Relaxed structures from a DFT study of interstitial H near the interface of nitrided SiO2 on the polar faces of 4H-SiC

They can include metastable forms and reference structures, such as a clean host or a free molecule. Learned potentials proposed many of the starting structures, and made any amorphous part.

A periodic cell (C83H4N13O62Si122, net moment 1 μB), relaxed in r2SCAN:
284
Lattice="11.0972 0 0 -0.4268 11.089 0 -0.4669 -0.38 26.8402" pbc="T T T"
C 7.987 0.7 0.546
C 2.028 2.058 0.715
C 3.288 7.287 0.696
C 0.21 7.947 0.689
C 10.131 2.939 0.798
C 6.342 6.514 0.757
N 5.007 1.376 0.924
C 1.216 5.057 0.864
N 8.376 8.784 0.888
N 5.407 9.564 0.867
N 2.451 10.248 0.942
N 10.545 10.969 0.898
N 7.096 3.606 0.971
N 4.195 4.283 0.972
N 9.252 5.823 1.006
Si 9.731 1.134 1.311
Si 5.029 7.852 1.284
Si 1.996 8.55 1.335
Si 10.048 9.287 1.299
Si 7.105 10.005 1.257
Si 1.578 0.322 1.364
Si 6.682 1.901 1.354
Si 3.76 2.587 1.365
Si 0.765 3.331 1.428
Si 8.778 4.134 1.434
Si 5.843 4.775 1.438
Si 2.946 5.513 1.428
Si 8.051 7.074 1.406
Si 4.141 10.756 1.364
Si -0.157 6.248 1.469
C 9.685 1.132 3.214
C 6.712 1.854 3.244
C 4.995 7.771 3.198
C 1.994 8.495 3.231
C 10.128 9.237 3.212
C 7.131 10.027 3.186
C 1.58 0.376 3.251
C 3.715 2.589 3.259
C 0.748 3.332 3.293
C 8.833 4.086 3.299
C 5.858 4.826 3.303
C 2.884 5.562 3.294
C -0.117 6.285 3.318
C 7.982 7.055 3.279
C 4.144 10.731 3.25
Si 8.84 10.485 3.848
Si 6.279 0.138 3.88
Si 3.289 0.867 3.894
Si 0.302 1.602 3.887
Si 8.409 2.351 3.892
Si 5.428 3.087 3.901
Si 2.456 3.827 3.914
Si 10.549 4.559 3.925
Si 7.559 5.326 3.924
Si 4.585 6.061 3.906
Si 1.593 6.784 3.91
Si 9.692 7.536 3.908
Si 6.701 8.294 3.861
Si 3.712 9.004 3.866
Si 0.724 9.737 3.876
C 6.279 0.135 5.781
C 3.292 0.871 5.788
C 0.303 1.604 5.778
C 8.415 2.348 5.784
C 5.435 3.09 5.789
C 2.451 3.832 5.796
C 10.551 4.566 5.802
C 7.56 5.321 5.803
C 4.582 6.061 5.792
C 1.59 6.788 5.799
C 9.691 7.534 5.794
C 6.697 8.278 5.768
C 3.714 9.001 5.773
C 0.729 9.734 5.774
C 8.839 10.477 5.754
Si 1.583 0.368 6.401
Si 9.692 1.107 6.396
Si 6.71 1.857 6.418
Si 3.73 2.597 6.413
Si 0.74 3.333 6.407
Si 8.836 4.081 6.409
Si 5.854 4.822 6.42
Si 2.878 5.56 6.416
Si -0.125 6.301 6.413
Si 7.981 7.047 6.419
Si 4.997 7.781 6.417
Si 2.01 8.511 6.422
Si 10.12 9.256 6.413
Si 7.131 9.994 6.403
Si 4.144 10.727 6.413
C 1.586 0.364 8.282
C 9.692 1.103 8.275
C 6.71 1.86 8.307
C 3.736 2.601 8.292
C 0.741 3.335 8.285
C 8.831 4.086 8.281
C 5.85 4.821 8.306
C 2.88 5.56 8.296
C -0.13 6.306 8.29
C 7.984 7.042 8.312
C 4.995 7.775 8.31
C 2.009 8.51 8.32
C 10.121 9.259 8.307
C 7.13 9.989 8.296
C 4.143 10.725 8.311
Si -0.115 -0.105 8.943
Si 7.989 0.622 8.933
Si 5.002 1.365 8.945
Si 2.037 2.079 8.891
Si 10.101 2.837 8.869
Si 7.132 3.593 8.936
Si 4.148 4.325 8.949
Si 1.166 5.091 8.894
Si 9.27 5.801 8.939
Si 6.275 6.544 8.944
Si 8.415 8.769 8.941
Si 5.424 9.493 8.946
Si 3.291 7.277 8.956
Si 0.294 8.021 8.952
Si 2.433 10.234 8.955
C 10.104 2.838 10.716
C -0.114 -0.09 10.849
C 7.987 0.614 10.824
C 5.004 1.367 10.839
C 2.05 2.069 10.755
C 7.131 3.606 10.826
C 1.169 5.103 10.759
C 9.273 5.792 10.838
C 6.278 6.545 10.844
C 8.418 8.774 10.839
C 4.15 4.328 10.861
C 3.283 7.269 10.866
C 0.283 8.018 10.862
C 5.417 9.482 10.85
C 2.427 10.228 10.867
Si 0.738 3.332 11.165
Si 7.997 7.039 11.441
Si 1.59 0.395 11.502
Si 9.683 1.171 11.456
Si 6.736 1.878 11.45
Si 3.713 2.597 11.464
Si 8.863 4.03 11.452
Si 5.868 4.821 11.479
Si 2.847 5.539 11.492
Si -0.121 6.273 11.486
Si 4.989 7.751 11.494
Si 1.987 8.495 11.489
Si 10.122 9.285 11.476
Si 7.124 9.994 11.453
Si 4.145 10.728 11.461
C 0.737 3.322 12.896
C 6.653 1.872 13.333
C 8.003 7.057 13.315
C 9.76 1.149 13.377
C 3.69 2.613 13.38
C 8.924 4.087 13.386
C 5.91 4.829 13.404
C 2.831 5.503 13.437
C -0.117 6.257 13.442
C 4.974 7.721 13.42
C 1.972 8.485 13.38
C 10.12 9.308 13.394
C 7.118 10.01 13.353
C 4.141 10.705 13.359
C 1.606 0.414 13.496
Si 8.41 2.359 13.665
Si 6.25 0.152 13.946
Si 0.377 1.826 13.926
Si 2.221 3.737 13.898
Si -0.361 4.397 13.908
Si 7.664 5.337 13.941
Si 3.688 8.978 13.932
Si 3.342 0.886 14.005
Si 5.417 3.128 14.001
Si 9.686 7.58 13.958
Si 6.702 8.261 13.976
Si 8.818 10.545 13.952
Si 4.557 5.964 14.061
Si 1.572 6.733 14.083
Si 0.726 9.746 14.076
C 0.745 3.305 15.22
H 6.713 8.257 15.46
O 3.639 0.968 15.64
O 8.356 2.208 15.6
O 7.947 5.441 15.571
O 3.497 8.934 15.561
O 8.547 10.743 15.601
N 6.298 0.408 15.705
O 4.556 5.689 15.709
N 9.513 7.78 15.677
N 5.387 3.111 15.77
N 0.748 9.429 15.831
N 1.626 6.792 15.872
H 8.923 2.79 16.124
Si 7.886 0.673 16.235
Si 5.045 1.478 16.301
H 0.758 3.29 16.311
Si 2.143 8.431 16.299
Si 8.979 6.34 16.445
Si 5.011 4.506 16.744
O 10.338 5.444 16.737
Si -0.608 8.777 16.706
Si 0.609 6.255 17.189
O 6.126 5.173 17.732
O 0.028 7.684 17.739
O 7.932 0.897 17.798
O 3.914 3.938 17.842
O 8.21 6.801 17.762
O 2.601 8.409 17.829
O 9.77 9.7 17.83
O 4.905 1.522 17.921
Si 6.867 6.363 18.535
O 1.159 5.654 18.616
O 5.937 7.682 18.699
O 0.263 0.67 18.843
Si 3.993 2.596 18.762
O 2.51 1.995 18.968
Si 10.012 10.47 19.226
Si 7.62 0.386 19.306
O 6.022 10.35 19.318
O 2.054 10.423 19.35
Si 2.462 8.858 19.359
Si 1.716 0.746 19.571
Si 5.525 8.847 19.749
O 8.998 -0.26 19.795
O 7.434 5.825 19.943
Si 0.682 6.378 20.032
O 3.937 8.801 20.009
O 10.139 6.221 20.118
O 1.43 7.839 20.099
O 7.417 1.74 20.152
O 4.625 2.807 20.225
O -0.375 9.81 20.563
Si 8.803 5.531 20.759
O 8.921 3.9 20.864
O 6.228 8.461 21.144
O 1.425 0.861 21.174
Si 7.917 2.72 21.358
O 1.189 5.653 21.394
Si 5.122 2.618 21.749
Si 0.211 10.674 21.834
O 6.542 3.391 21.912
O 5.438 1.075 22.156
O 8.574 6.142 22.225
O 7.587 10.439 22.162
O 8.653 1.845 22.509
Si 6.604 9.213 22.509
O 10.522 0.049 22.769
O 3.976 3.12 22.753
O 1.26 9.903 22.799
Si 8.968 0.334 23.009
Si 1.29 5.784 23
O 5.305 9.81 23.253
O 2.344 6.924 23.442
Si 5.277 0.24 23.537
Si 7.729 6.615 23.499
O 7.342 8.17 23.451
O 1.828 4.375 23.551
O 6.396 5.71 23.663
O -0.103 6.129 23.731
O 3.715 0.229 23.864
Si 3.18 3.663 24.042
Si 2.035 10.358 24.158
O 8.621 0.009 24.573
O 4.589 7.319 24.687
O 6.139 0.869 24.776
O 4.2 4.681 24.777
Si 5.296 5.864 24.829
O 8.634 6.538 24.814
Si 2.991 7.524 24.789
O 2.575 9.06 24.929
O 1.501 0.132 25.121
O 2.646 2.532 25.068
Si 10.125 6.051 25.098
O -0.055 2.158 25.205
O 8.269 2.365 25.347
Si 7.6 0.864 25.518
O 9.979 4.467 25.455
Si 1.421 1.652 25.683
Si 9.733 2.91 25.822
O 2.529 6.701 26.117
O -0.285 7.144 26.118
O 6.13 5.866 26.205
H 0.793 4.683 26.614

A periodic cell (C83H4N13O62Si122, charge -1), relaxed in r2SCAN:
284
Lattice="11.0972 0 0 -0.4268 11.089 0 -0.4669 -0.38 26.8402" pbc="T T T"
C 7.991 0.714 0.555
C 2.034 2.07 0.719
C 6.343 6.521 0.747
C 3.291 7.292 0.681
C 0.211 7.952 0.674
C 10.137 2.949 0.806
N 5.011 1.387 0.933
C 1.222 5.065 0.871
N 8.379 8.794 0.89
N 5.411 9.575 0.871
N 2.455 10.259 0.946
N 10.549 10.979 0.904
N 7.101 3.616 0.98
N 4.2 4.292 0.978
N 9.254 5.829 1.008
Si 9.735 1.145 1.318
Si 5.031 7.859 1.277
Si 1.999 8.557 1.324
Si 10.052 9.295 1.297
Si 7.109 10.017 1.261
Si 1.583 0.335 1.367
Si 6.687 1.912 1.363
Si 3.763 2.598 1.372
Si 0.771 3.341 1.436
Si 8.783 4.143 1.441
Si 5.848 4.786 1.442
Si 2.95 5.523 1.432
Si 8.053 7.081 1.403
Si 4.144 10.767 1.368
Si -0.154 6.256 1.465
C 9.69 1.143 3.222
C 4.998 7.779 3.197
C 1.997 8.503 3.226
C 10.132 9.246 3.214
C 7.135 10.038 3.19
C 1.583 0.389 3.256
C 6.715 1.867 3.253
C 3.717 2.601 3.267
C 0.751 3.342 3.302
C 8.838 4.096 3.308
C 5.862 4.837 3.309
C 2.888 5.571 3.3
C -0.114 6.295 3.318
C 7.985 7.063 3.28
C 4.148 10.743 3.254
Si 6.283 0.15 3.886
Si 3.292 0.879 3.901
Si 0.305 1.614 3.898
Si 8.413 2.362 3.903
Si 5.429 3.099 3.911
Si 2.458 3.837 3.926
Si 10.553 4.57 3.935
Si 7.563 5.335 3.933
Si 4.587 6.07 3.915
Si 1.596 6.794 3.914
Si 9.697 7.544 3.912
Si 6.705 8.304 3.862
Si 3.716 9.014 3.865
Si 0.728 9.748 3.878
Si 8.844 10.497 3.854
C 6.283 0.149 5.783
C 3.295 0.884 5.793
C 0.305 1.619 5.789
C 8.417 2.361 5.796
C 5.432 3.102 5.8
C 2.449 3.842 5.81
C 10.555 4.577 5.815
C 7.565 5.33 5.814
C 4.582 6.069 5.803
C 1.593 6.798 5.803
C 9.698 7.542 5.8
C 6.703 8.289 5.769
C 3.718 9.014 5.77
C 0.734 9.75 5.776
C 8.844 10.493 5.761
Si 1.587 0.386 6.414
Si 9.696 1.125 6.415
Si 6.71 1.871 6.428
Si 3.726 2.608 6.431
Si 0.739 3.344 6.433
Si 8.843 4.09 6.43
Si 5.858 4.832 6.434
Si 2.875 5.569 6.435
Si -0.118 6.308 6.432
Si 7.987 7.057 6.426
Si 5.001 7.793 6.419
Si 2.014 8.524 6.421
Si 10.124 9.268 6.415
Si 7.135 10.007 6.408
Si 4.149 10.741 6.415
C 1.59 0.388 8.295
C 9.696 1.126 8.298
C 6.708 1.879 8.314
C 3.725 2.613 8.31
C 0.739 3.344 8.314
C 8.843 4.094 8.306
C 5.857 4.83 8.319
C 2.872 5.566 8.317
C -0.119 6.309 8.312
C 7.989 7.054 8.315
C 5 7.788 8.303
C 2.013 8.525 8.309
C 10.125 9.27 8.301
C 7.133 10.005 8.296
C 4.15 10.744 8.306
Si -0.112 -0.097 8.943
Si 7.984 0.64 8.937
Si 2.025 2.105 8.944
Si 10.116 2.856 8.93
Si 8.419 8.783 8.942
Si 5.425 9.507 8.945
Si 2.44 10.25 8.945
Si 4.998 1.386 8.955
Si 7.145 3.606 8.959
Si 4.152 4.335 8.963
Si 1.162 5.079 8.952
Si 9.274 5.815 8.955
Si 6.278 6.558 8.951
Si 3.294 7.292 8.953
Si 0.301 8.034 8.952
C -0.107 -0.091 10.835
C 7.975 0.642 10.819
C 4.991 1.397 10.849
C 2.029 2.097 10.825
C 10.112 2.853 10.801
C 1.16 5.073 10.837
C 6.28 6.559 10.841
C 3.287 7.286 10.841
C 0.292 8.035 10.844
C 8.419 8.791 10.83
C 5.416 9.499 10.839
C 2.441 10.246 10.834
C 7.159 3.616 10.855
C 4.159 4.339 10.856
C 9.279 5.817 10.85
Si 9.69 1.133 11.435
Si 0.732 3.321 11.4
Si 7.994 7.062 11.449
Si 1.604 0.381 11.5
Si 6.705 1.893 11.457
Si 3.702 2.634 11.515
Si 8.884 4.093 11.508
Si 5.871 4.836 11.492
Si 2.866 5.558 11.489
Si -0.114 6.305 11.507
Si 4.988 7.766 11.494
Si 2.001 8.52 11.464
Si 10.125 9.287 11.48
Si 7.119 10.008 11.455
Si 4.147 10.75 11.457
C 0.723 3.27 13.209
C 9.675 1.13 13.295
C 6.701 1.909 13.321
C 7.999 7.075 13.303
C 1.998 8.524 13.321
C 7.098 10.012 13.336
C 4.144 10.753 13.334
C 1.614 0.365 13.433
C 3.683 2.665 13.432
C 8.927 4.099 13.449
C 5.901 4.849 13.394
C 2.86 5.555 13.363
C -0.102 6.325 13.41
C 4.973 7.747 13.412
C 10.113 9.319 13.383
Si 6.258 0.18 13.941
Si 0.287 1.603 13.927
Si 8.427 2.376 13.949
Si 3.694 9.025 13.917
Si 8.785 10.531 13.95
Si 3.324 0.915 14.002
Si 5.432 3.146 14.011
Si 7.637 5.361 13.957
Si 1.627 6.799 14.029
Si 9.681 7.597 13.966
Si 6.697 8.277 13.975
Si 2.25 3.907 14.072
Si -0.327 4.544 14.071
Si 4.552 5.989 14.051
Si 0.734 9.722 14.066
H 0.227 1.603 15.405
H 6.702 8.286 15.454
O 3.505 9.042 15.53
O 3.619 0.974 15.63
O 8.404 2.174 15.585
C 0.986 4.355 15.594
O 7.787 5.55 15.571
O 8.537 10.72 15.584
N 6.292 0.411 15.685
O 4.539 5.66 15.686
N 1.764 6.869 15.743
N 9.485 7.779 15.665
N 5.389 3.099 15.772
N 0.756 9.425 15.805
H 0.709 3.409 16.068
Si 7.916 0.737 16.196
Si 5.044 1.457 16.291
Si 2.172 8.445 16.275
Si 8.882 6.37 16.467
Si 4.987 4.488 16.741
Si -0.507 8.618 16.704
O 10.129 5.404 16.766
Si 0.712 5.848 16.873
O 0.192 7.433 17.541
O 6.068 5.171 17.747
O 8.069 6.924 17.733
O 7.896 0.823 17.778
O 3.889 3.897 17.829
O 2.703 8.463 17.787
O 4.871 1.483 17.906
O 9.936 9.498 17.902
O 1.167 5.461 18.495
Si 6.795 6.375 18.538
Si 3.942 2.548 18.734
O 5.803 7.635 18.771
O 0.163 0.626 18.904
O 2.454 1.948 18.933
Si 9.998 10.353 19.25
Si 7.595 0.287 19.262
Si 2.415 8.826 19.311
O 5.93 10.323 19.319
O 1.956 10.381 19.325
Si 1.649 0.715 19.555
O 8.495 10.604 19.715
Si 0.668 6.279 19.827
Si 5.425 8.837 19.784
O 7.415 5.803 19.913
O 1.367 7.77 19.95
O 10.121 6.142 20.004
O 3.842 8.807 20.078
O 7.456 1.625 20.156
O 4.572 2.726 20.209
O -0.411 9.775 20.641
Si 8.803 5.48 20.681
O 8.903 3.848 20.808
O 1.421 0.843 21.174
O 6.157 8.481 21.177
Si 7.918 2.665 21.314
O 1.161 5.656 21.293
Si 5.113 2.558 21.715
O 6.531 3.335 21.848
Si 0.207 10.671 21.858
O 5.438 1.023 22.159
O 8.592 6.081 22.171
O 7.625 10.417 22.173
O 8.647 1.84 22.514
Si 6.623 9.205 22.521
O 10.541 0.072 22.818
O 3.998 3.069 22.751
O 1.264 9.907 22.824
Si 1.291 5.78 22.889
Si 8.978 0.335 23.019
O 5.374 9.81 23.347
O 1.85 4.373 23.45
Si 7.756 6.57 23.442
O 2.343 6.911 23.399
O 7.38 8.128 23.41
Si 5.296 0.233 23.565
O 6.411 5.685 23.649
O -0.075 6.11 23.697
O 3.737 0.202 23.909
Si 3.178 3.662 23.997
Si 2.043 10.344 24.178
O 8.612 0.021 24.586
O 4.198 4.675 24.745
O 4.584 7.302 24.657
O 6.137 0.913 24.796
Si 5.302 5.853 24.803
O 8.656 6.495 24.767
Si 2.982 7.494 24.757
O 2.56 9.027 24.937
O 2.623 2.558 25.049
Si 10.155 6.045 25.059
O 1.524 0.128 25.15
O -0.059 2.139 25.215
O 8.275 2.386 25.36
Si 7.6 0.887 25.523
O 10.021 4.468 25.464
Si 1.427 1.657 25.681
Si 9.745 2.917 25.826
O 2.54 6.677 26.105
O -0.286 7.148 26.1
O 6.121 5.862 26.195
H 0.802 4.688 26.622

A periodic cell (C83H4N13O62Si122, charge -1), relaxed in r2SCAN:
284
Lattice="11.0972 0 0 -0.4268 11.089 0 -0.4669 -0.38 26.8402" pbc="T T T"
C 7.977 0.706 0.541
C 2.017 2.063 0.713
C 3.275 7.292 0.698
C 0.196 7.951 0.689
C 10.12 2.943 0.796
C 6.331 6.518 0.756
N 4.994 1.38 0.922
C 1.204 5.061 0.863
N 8.365 8.788 0.886
N 5.395 9.569 0.864
N 2.438 10.252 0.94
N 10.533 10.973 0.897
N 7.084 3.611 0.97
N 4.183 4.287 0.972
N 9.239 5.827 1.005
Si 9.719 1.138 1.31
Si 5.017 7.855 1.283
Si 1.982 8.554 1.337
Si 10.036 9.291 1.302
Si 7.094 10.01 1.255
Si 1.566 0.327 1.363
Si 6.67 1.905 1.352
Si 3.747 2.591 1.366
Si 0.754 3.335 1.429
Si 8.766 4.139 1.434
Si 5.831 4.779 1.439
Si 2.933 5.517 1.429
Si 8.039 7.078 1.408
Si 4.128 10.76 1.363
Si -0.169 6.252 1.469
C 1.567 0.381 3.249
C 9.674 1.136 3.212
C 6.699 1.858 3.24
C 4.983 7.774 3.195
C 1.98 8.499 3.23
C 10.115 9.241 3.212
C 7.119 10.031 3.182
C 4.131 10.735 3.247
C 3.701 2.593 3.258
C 0.735 3.336 3.293
C 8.821 4.09 3.297
C 5.844 4.829 3.302
C 2.871 5.565 3.293
C -0.13 6.288 3.316
C 7.97 7.058 3.279
Si 8.827 10.49 3.849
Si 6.266 0.141 3.877
Si 3.276 0.871 3.896
Si 0.29 1.607 3.89
Si 8.397 2.355 3.891
Si 5.414 3.09 3.903
Si 2.442 3.83 3.919
Si 10.537 4.562 3.927
Si 7.546 5.329 3.925
Si 4.571 6.064 3.908
Si 1.58 6.787 3.911
Si 9.68 7.539 3.91
Si 6.688 8.299 3.861
Si 3.7 9.007 3.864
Si 0.712 9.742 3.879
C 6.265 0.137 5.772
C 3.279 0.874 5.786
C 0.29 1.609 5.779
C 8.401 2.352 5.779
C 5.418 3.092 5.788
C 2.436 3.834 5.799
C 10.539 4.569 5.803
C 7.547 5.323 5.802
C 4.566 6.064 5.791
C 1.577 6.791 5.796
C 9.68 7.537 5.792
C 6.683 8.284 5.765
C 3.701 9.004 5.766
C 0.718 9.74 5.774
C 8.826 10.484 5.752
Si 1.572 0.375 6.41
Si 9.68 1.114 6.401
Si 6.696 1.857 6.413
Si 3.712 2.599 6.423
Si 0.725 3.336 6.42
Si 8.824 4.082 6.414
Si 5.838 4.825 6.42
Si 2.861 5.563 6.424
Si -0.135 6.302 6.418
Si 7.967 7.051 6.416
Si 4.982 7.785 6.418
Si 1.999 8.513 6.421
Si 10.107 9.261 6.41
Si 7.118 10.001 6.406
Si 4.132 10.728 6.41
C 1.577 0.373 8.29
C 9.682 1.113 8.277
C 6.695 1.858 8.293
C 3.715 2.601 8.301
C 0.726 3.338 8.296
C 8.819 4.085 8.283
C 5.831 4.823 8.298
C 2.859 5.559 8.3
C -0.138 6.306 8.292
C 7.967 7.049 8.3
C 4.98 7.778 8.305
C 1.999 8.511 8.31
C 10.108 9.264 8.295
C 7.117 9.998 8.294
C 4.132 10.724 8.297
Si -0.128 -0.102 8.939
Si 7.98 0.633 8.938
Si 4.988 1.36 8.937
Si 2.011 2.091 8.93
Si 10.097 2.842 8.896
Si 7.109 3.59 8.922
Si 1.15 5.082 8.924
Si 9.253 5.811 8.925
Si 6.26 6.547 8.941
Si 0.284 8.029 8.943
Si 8.402 8.775 8.936
Si 5.411 9.496 8.948
Si 4.13 4.328 8.955
Si 3.275 7.274 8.963
Si 2.426 10.233 8.953
C -0.119 -0.094 10.829
C 7.989 0.638 10.831
C 4.988 1.353 10.817
C 2.016 2.084 10.804
C 10.089 2.848 10.751
C 7.103 3.593 10.796
C 1.146 5.092 10.794
C 9.251 5.813 10.811
C 6.262 6.545 10.831
C 0.273 8.033 10.835
C 8.405 8.784 10.824
C 5.408 9.483 10.843
C 2.426 10.22 10.848
C 4.131 4.328 10.852
C 3.268 7.258 10.866
Si 0.712 3.342 11.32
Si 6.69 1.869 11.438
Si 8.815 4.072 11.397
Si 7.975 7.055 11.432
Si 1.586 0.37 11.506
Si 9.716 1.149 11.468
Si 3.715 2.592 11.468
Si 5.845 4.821 11.475
Si 2.832 5.525 11.53
Si -0.139 6.306 11.466
Si 4.975 7.75 11.495
Si 1.979 8.491 11.486
Si 10.109 9.289 11.471
Si 7.113 10.004 11.458
Si 4.132 10.723 11.476
C 0.682 3.372 13.091
C 6.695 1.881 13.303
C 3.743 2.6 13.327
C 8.801 4.073 13.258
C 7.979 7.073 13.296
C 7.11 10.014 13.342
C 1.6 0.345 13.419
C 9.748 1.177 13.358
C 5.879 4.84 13.39
C -0.165 6.316 13.374
C 4.961 7.724 13.411
C 1.962 8.457 13.367
C 10.099 9.322 13.377
C 4.126 10.715 13.36
C 2.815 5.473 13.467
Si 10.534 4.515 13.824
Si 6.25 0.16 13.945
Si 8.42 2.369 13.903
Si 7.625 5.346 13.907
Si 9.659 7.607 13.941
Si 3.675 8.984 13.924
Si 8.808 10.573 13.94
Si 3.286 0.923 14.039
Si 0.481 1.777 14.036
Si 5.428 3.119 13.968
Si 2.276 3.622 14.027
Si 6.685 8.275 13.966
Si 0.722 9.726 14.038
Si 4.529 5.966 14.058
Si 1.543 6.702 14.078
C 1.507 2.586 15.341
H 10.532 4.321 15.259
H 6.704 8.264 15.448
O 7.976 5.456 15.52
O 3.484 8.895 15.549
O 3.725 0.869 15.641
O 8.402 2.224 15.551
O 8.58 10.749 15.584
N 6.346 0.414 15.692
N 5.372 3.099 15.742
O 4.563 5.694 15.706
N 9.533 7.772 15.666
N 0.747 9.439 15.803
N 1.577 6.782 15.87
Si 7.96 0.781 16.178
Si 5.094 1.451 16.291
H 1.826 2.248 16.314
Si 2.121 8.419 16.288
Si 8.958 6.351 16.45
Si 5.01 4.49 16.719
Si -0.607 8.799 16.688
O 10.272 5.505 16.945
Si 0.585 6.28 17.225
O 6.123 5.161 17.714
O 8.115 6.893 17.696
O 0.065 7.75 17.748
O 7.947 0.897 17.765
O 3.923 3.936 17.834
O 2.612 8.402 17.818
O 9.766 9.725 17.812
O 4.935 1.526 17.916
Si 6.829 6.376 18.504
O 1.189 5.698 18.641
Si 4.004 2.591 18.739
O 5.861 7.661 18.713
O 0.24 0.7 18.854
O 2.519 1.992 18.953
Si 9.995 10.49 19.209
Si 7.616 0.394 19.251
Si 2.45 8.872 19.338
O 2.019 10.429 19.306
O 6.018 10.352 19.292
Si 1.704 0.758 19.549
Si 5.5 8.864 19.734
O 8.979 -0.258 19.789
O 7.446 5.848 19.9
Si 0.688 6.407 20.04
O 3.915 8.852 20.016
O 7.401 1.734 20.132
O 10.144 6.247 20.13
O 1.431 7.869 20.121
O 4.611 2.807 20.219
O -0.393 9.825 20.554
Si 8.8 5.539 20.727
O 8.912 3.908 20.838
O 6.208 8.479 21.132
O 1.44 0.861 21.163
Si 7.91 2.722 21.321
O 1.189 5.67 21.401
Si 5.12 2.623 21.733
Si 0.205 10.685 21.815
O 6.539 3.394 21.893
O 5.432 1.081 22.154
O 8.553 6.131 22.206
O 7.588 10.442 22.162
O 8.644 1.857 22.487
Si 6.597 9.221 22.494
O 10.523 0.072 22.76
O 3.983 3.128 22.755
O 1.245 9.91 22.796
Si 8.966 0.349 22.991
Si 1.287 5.791 23.001
O 5.306 9.818 23.258
O 2.342 6.929 23.45
O 7.329 8.168 23.433
Si 5.271 0.246 23.531
Si 7.716 6.613 23.476
O 1.824 4.381 23.552
O 6.38 5.715 23.66
O -0.106 6.136 23.735
O 3.709 0.232 23.862
Si 3.178 3.668 24.037
Si 2.024 10.366 24.149
O 8.62 0.031 24.561
O 4.581 7.328 24.705
O 6.13 0.877 24.776
O 4.189 4.69 24.783
Si 5.287 5.87 24.831
O 8.622 6.538 24.795
Si 2.983 7.534 24.794
O 2.564 9.07 24.927
O 1.495 0.14 25.118
O 2.641 2.539 25.066
Si 10.111 6.058 25.092
O -0.062 2.169 25.206
O 8.258 2.378 25.346
Si 7.593 0.873 25.509
O 9.969 4.475 25.457
Si 1.414 1.659 25.679
Si 9.724 2.918 25.82
O 2.511 6.712 26.12
O -0.307 7.153 26.117
O 6.125 5.865 26.206
H 0.782 4.687 26.613
